Relaxed surfaces of N3W2In (P-6m2)

Miller indices refer to the conventional cell with roughly a = 2.9 Å, c = 10.1 Å. A slab's termination, or an adsorbate's site, needn't be the most stable one. Unless it was free, the lattice is the bulk crystal's, which may come from another functional.

A (0001) slab (4 In, 12 N and 8 W atoms), relaxed in r2SCAN+rVV10:
24
Lattice="2.8907 0 0 0 5.0069 0 0 0 34.3653" pbc="T T F"
In 0 1.237 7.796
N 1.445 2.376 9.647
N 0 4.912 9.634
W 1.445 4.06 10.823
W 0 1.563 10.888
N 1.445 2.397 12.288
N 0 4.89 12.271
W 0 1.557 13.706
W 1.445 4.063 13.692
N 1.445 2.396 14.905
N 0 4.894 14.899
In 1.445 2.394 17.185
In 0 4.898 17.18
N 1.445 2.391 19.466
N 0 4.899 19.46
W 0 1.559 20.673
W 1.445 4.061 20.66
N 1.445 2.386 22.094
N 0 4.9 22.077
W 0 1.557 23.542
W 1.445 4.066 23.478
N 1.445 2.408 24.732
N 0 4.88 24.718
In 1.445 3.74 26.569

A (10-11) slab (5 In, 15 N and 10 W atoms), relaxed in r2SCAN+rVV10 with the first 11 atoms held:
30
Lattice="2.8907 0 0 1.4454 10.127 0 0 0 26.6771" pbc="T T F"
N 1.445 8.889 11.573
W 2.891 7.305 12.03
N 2.891 1.305 12.222
W 2.891 10.061 12.733
In 2.891 3.516 12.786
N 2.891 5.728 13.35
N 2.891 8.27 13.999
W 1.445 6.686 14.456
N 1.445 0.686 14.647
In 1.445 2.897 15.211
W 1.445 9.442 15.159
N 2.891 1.675 7.02
In 2.891 5.031 7.469
W 1.445 1.003 7.969
N 2.891 6.941 8.526
N 2.891 9.481 9.201
W 1.445 7.843 9.539
N 1.445 1.877 9.715
In 1.445 4.176 10.156
W 2.891 0.486 10.34
N 1.445 6.364 10.909
N 1.445 5.106 15.798
N 1.445 7.64 16.373
W 2.891 6.068 16.861
N 2.891 0.014 17.165
W 2.891 8.79 17.473
In 2.891 2.272 17.922
N 2.891 4.614 18.385
N 2.891 7.141 18.729
W 1.445 5.756 19.197

A (10-13) slab (6 In, 18 N and 12 W atoms), relaxed in r2SCAN+rVV10 with the first 14 atoms held:
36
Lattice="2.8907 0 0 1.4454 12.3569 0 0 0 26.2749" pbc="T T F"
N 1.445 6.271 10.953
N 2.891 2.665 11.346
In 2.891 11.688 11.947
W 2.891 6.893 12.48
N 1.445 8.355 12.548
W 1.445 3.113 12.739
N 2.891 4.749 12.941
N 1.445 1.144 13.334
In 1.445 10.167 13.935
W 1.445 5.371 14.468
N 2.891 6.833 14.536
W 2.891 1.591 14.727
N 1.445 3.228 14.929
N 1.445 11.979 15.322
In 1.445 3.251 7.339
N 2.891 5.547 7.483
N 1.445 10.786 7.948
W 2.891 9.78 8.542
W 1.445 6.103 8.681
N 2.891 7.769 8.978
N 1.445 4.178 9.392
In 2.891 1.092 9.761
W 1.445 8.34 10.492
N 2.891 9.865 10.487
W 2.891 4.65 10.764
In 2.891 8.569 16.081
W 2.891 3.852 16.452
N 1.445 5.295 16.54
W 1.445 0.086 16.685
N 2.891 1.712 16.851
N 2.891 10.5 17.493
In 1.445 6.741 18.23
W 1.445 2.361 18.334
N 2.891 3.674 18.553
W 1.445 11.22 18.704
N 1.445 0.325 18.815

A (10-12) slab (10 In, 30 N and 20 W atoms), relaxed in r2SCAN+rVV10 with the first 20 atoms held:
60
Lattice="5.7815 0 0 0 11.0162 0 0 0 25.8897" pbc="T T F"
W 0 5.957 10.89
W 2.891 5.957 10.89
N 0 4.127 11.83
N 2.891 4.127 11.83
N 1.445 9.94 11.985
N 4.336 9.94 11.985
W 0 8.49 12.182
W 2.891 8.49 12.182
In 1.445 0.957 13.023
In 4.336 0.957 13.023
N 0 6.465 13.023
N 2.891 6.465 13.023
W 1.445 4.819 13.12
W 4.336 4.819 13.12
N 1.445 2.99 14.06
N 4.336 2.99 14.06
N 0 8.802 14.215
N 2.891 8.802 14.215
W 1.445 7.352 14.412
W 4.336 7.352 14.412
N 4.343 10.701 6.625
N 1.456 0.819 7.32
N 5.742 6.436 7.48
W 2.823 10.566 7.722
W 0.066 10.602 7.754
In 1.487 3.142 8.04
In 4.395 3.754 7.96
W 1.388 7.037 8.638
W 4.397 7.054 8.643
N 2.871 8.645 8.563
N 0.026 8.734 8.672
N 1.45 5.3 9.584
N 4.33 5.285 9.603
N 2.922 0.012 9.66
N 5.762 0.026 9.705
W 1.459 9.571 9.979
W 4.331 9.568 9.969
In 2.907 2.18 10.599
In 5.775 2.158 10.621
N 1.452 7.595 10.824
N 4.333 7.594 10.824
N 1.445 5.344 15.217
N 4.336 5.316 15.209
W 2.899 3.693 15.316
W 5.774 3.692 15.316
In 2.906 10.791 15.41
In 5.763 10.784 15.42
N 0.018 1.909 16.355
N 2.873 1.91 16.354
N 4.336 7.562 16.478
W 2.922 6.181 16.563
W 5.751 6.179 16.562
N 1.446 7.569 16.621
W 1.446 2.791 17.447
N 0.001 4.25 17.393
N 2.891 4.25 17.393
W 4.336 2.697 17.614
In 1.454 9.515 17.774
In 4.335 10.396 18.401
N 4.332 1.534 18.976

A (10-12) slab (5 In, 15 N and 10 W atoms), relaxed in r2SCAN+rVV10 with the first 12 atoms held:
30
Lattice="2.8907 0 0 0 11.0162 0 0 0 24.9495" pbc="T T F"
In 0 2.095 10.793
N 1.445 7.603 10.793
W 0 5.957 10.89
N 0 4.127 11.83
N 1.445 9.94 11.985
W 0 8.49 12.182
In 1.445 0.957 13.023
N 0 6.465 13.023
W 1.445 4.819 13.12
N 1.445 2.99 14.06
N 0 8.802 14.215
W 1.445 7.352 14.412
N 1.445 0.511 7.039
N 0 6.333 7.493
W 0 10.644 7.803
In 1.445 3.523 8.2
W 1.445 7.005 8.538
N 0 8.745 8.572
N 1.445 5.263 9.618
N 0 0.042 9.703
W 1.445 9.555 9.965
N 1.445 5.326 15.209
W 0 3.671 15.323
In 0 10.811 15.398
N 0 1.886 16.432
W 0 6.165 16.539
N 1.445 7.582 16.526
N 0 4.267 17.385
W 1.445 2.807 17.514
In 1.445 9.427 17.791

A (11-25) slab (18 In, 54 N and 36 W atoms), relaxed in r2SCAN+rVV10:
108
Lattice="5.0069 0 0 0 24.3734 0 0 0 25.2142" pbc="T T F"
In 4.937 4.58 6.748
N 2.553 6.765 7.592
N 0.156 18.855 7.616
W 4.038 11.241 7.722
N 2.354 12.023 7.688
In 0.876 16.605 7.802
W 1.563 23.459 7.758
N 4.902 24.276 7.764
N 4.944 9.486 8.02
N 2.488 21.707 8.05
In 2.438 3.477 8.207
W 4.018 7.588 8.317
W 1.596 19.807 8.364
N 4.983 5.887 8.7
N 2.502 18.089 8.725
W 1.696 10.57 8.804
W 4.236 22.793 8.841
N 2.516 8.751 9.295
N 4.948 11.68 9.326
N 0.037 20.95 9.294
W 1.646 6.805 9.384
In 2.584 14.653 9.43
W 4.167 19.011 9.402
N 2.48 23.892 9.364
In 4.947 2.445 9.481
N 0.009 17.198 9.847
N 2.477 4.992 9.854
W 4.147 9.848 10.026
W 1.673 22.053 10.052
N 5.002 7.911 10.354
N 2.528 20.12 10.384
W 4.153 5.945 10.596
In 0.018 13.704 10.594
W 1.68 18.15 10.614
In 2.453 1.458 10.715
N 2.433 10.862 10.652
N 4.968 23.055 10.691
N 4.985 4.117 10.986
N 2.51 16.313 10.964
W 1.645 9.018 11.211
W 4.178 21.215 11.232
N 2.48 7.054 11.486
N 0.003 19.254 11.502
W 1.64 5.07 11.729
W 4.18 17.258 11.709
N 4.976 9.996 11.901
N 2.497 22.198 11.93
In 4.964 0.536 12.015
In 2.478 12.737 11.951
N 2.483 3.245 12.137
N 0.006 15.428 12.114
W 4.148 8.176 12.345
W 1.673 20.372 12.367
N 4.988 6.187 12.607
N 2.52 18.374 12.607
W 1.673 16.375 12.847
W 4.148 4.198 12.869
N 2.483 9.129 13.077
N 0.006 21.319 13.101
In 4.964 11.838 13.2
N 4.976 2.377 13.313
N 2.497 14.549 13.284
In 2.478 24.01 13.263
W 1.64 7.304 13.485
W 4.18 19.489 13.505
N 2.48 5.32 13.729
N 0.003 17.494 13.713
W 1.645 3.355 14.004
W 4.178 15.532 13.982
N 4.985 8.256 14.228
N 2.51 20.434 14.25
In 2.453 10.916 14.499
N 4.968 13.692 14.523
N 2.433 1.512 14.563
W 4.153 6.429 14.618
W 1.68 18.597 14.6
In 0.018 23.043 14.62
N 2.528 16.627 14.83
N 5.002 4.463 14.86
W 4.147 2.525 15.188
W 1.673 14.694 15.162
N 2.477 7.381 15.36
N 0.009 19.549 15.368
In 4.947 9.929 15.733
W 1.646 5.569 15.83
W 4.167 17.736 15.812
In 2.584 22.094 15.784
N 4.948 0.693 15.889
N 2.516 3.622 15.919
N 2.48 12.855 15.851
N 0.037 15.797 15.92
W 1.696 1.804 16.41
W 4.236 13.954 16.374
N 4.983 6.486 16.514
N 2.502 18.658 16.49
W 4.018 4.786 16.897
W 1.596 16.94 16.851
In 2.438 8.896 17.007
N 4.944 2.888 17.194
N 2.488 15.04 17.164
In 0.876 20.142 17.413
N 2.354 0.351 17.527
W 4.038 1.133 17.492
N 4.902 12.471 17.45
W 1.563 13.288 17.456
N 2.553 5.609 17.622
N 0.156 17.892 17.598
In 4.937 7.793 18.466

A (11-24) slab (9 In, 27 N and 18 W atoms), relaxed in r2SCAN+rVV10:
54
Lattice="5.0069 0 0 0 11.3892 0 0 0 25.7493" pbc="T T F"
In 2.475 5.384 7.342
N 4.908 1.649 7.408
W 1.573 0.852 7.495
N 0.068 7.8 7.819
N 2.479 10.523 7.974
W 1.539 8.674 8.448
W 4.244 0.3 8.646
In 4.973 4.501 8.784
N 2.484 1.458 9.043
N 2.526 7.044 8.99
N 0.056 9.927 9.326
W 4.197 7.997 9.612
W 1.685 11.09 9.933
In 2.484 3.603 10.158
N 0.019 6.259 10.253
N 4.979 0.774 10.456
N 2.543 9.201 10.464
W 1.693 7.272 10.899
W 4.191 10.392 11.201
In 4.993 2.804 11.513
N 2.525 5.499 11.47
N 0.023 8.465 11.676
N 2.516 0.05 11.774
W 4.185 6.52 12.113
W 1.691 9.673 12.414
N 0.023 4.747 12.707
In 2.485 2.026 12.875
N 2.528 7.721 12.875
N 0.023 10.694 13.042
W 1.691 5.768 13.335
W 4.185 8.922 13.637
N 2.516 4.002 13.976
N 0.023 6.976 14.073
In 4.993 1.248 14.236
N 2.525 9.942 14.28
W 4.191 5.05 14.548
W 1.693 8.169 14.851
N 4.979 3.278 15.293
N 2.543 6.241 15.285
N 0.019 9.182 15.496
In 2.484 0.45 15.591
W 1.685 4.351 15.816
W 4.197 7.444 16.137
N 0.056 5.514 16.423
N 2.484 2.594 16.707
N 2.526 8.397 16.759
In 4.973 10.94 16.965
W 4.244 3.752 17.104
W 1.539 6.767 17.301
N 2.479 4.919 17.775
N 0.068 7.641 17.931
N 4.908 2.403 18.341
W 1.573 3.2 18.255
In 2.475 10.057 18.408
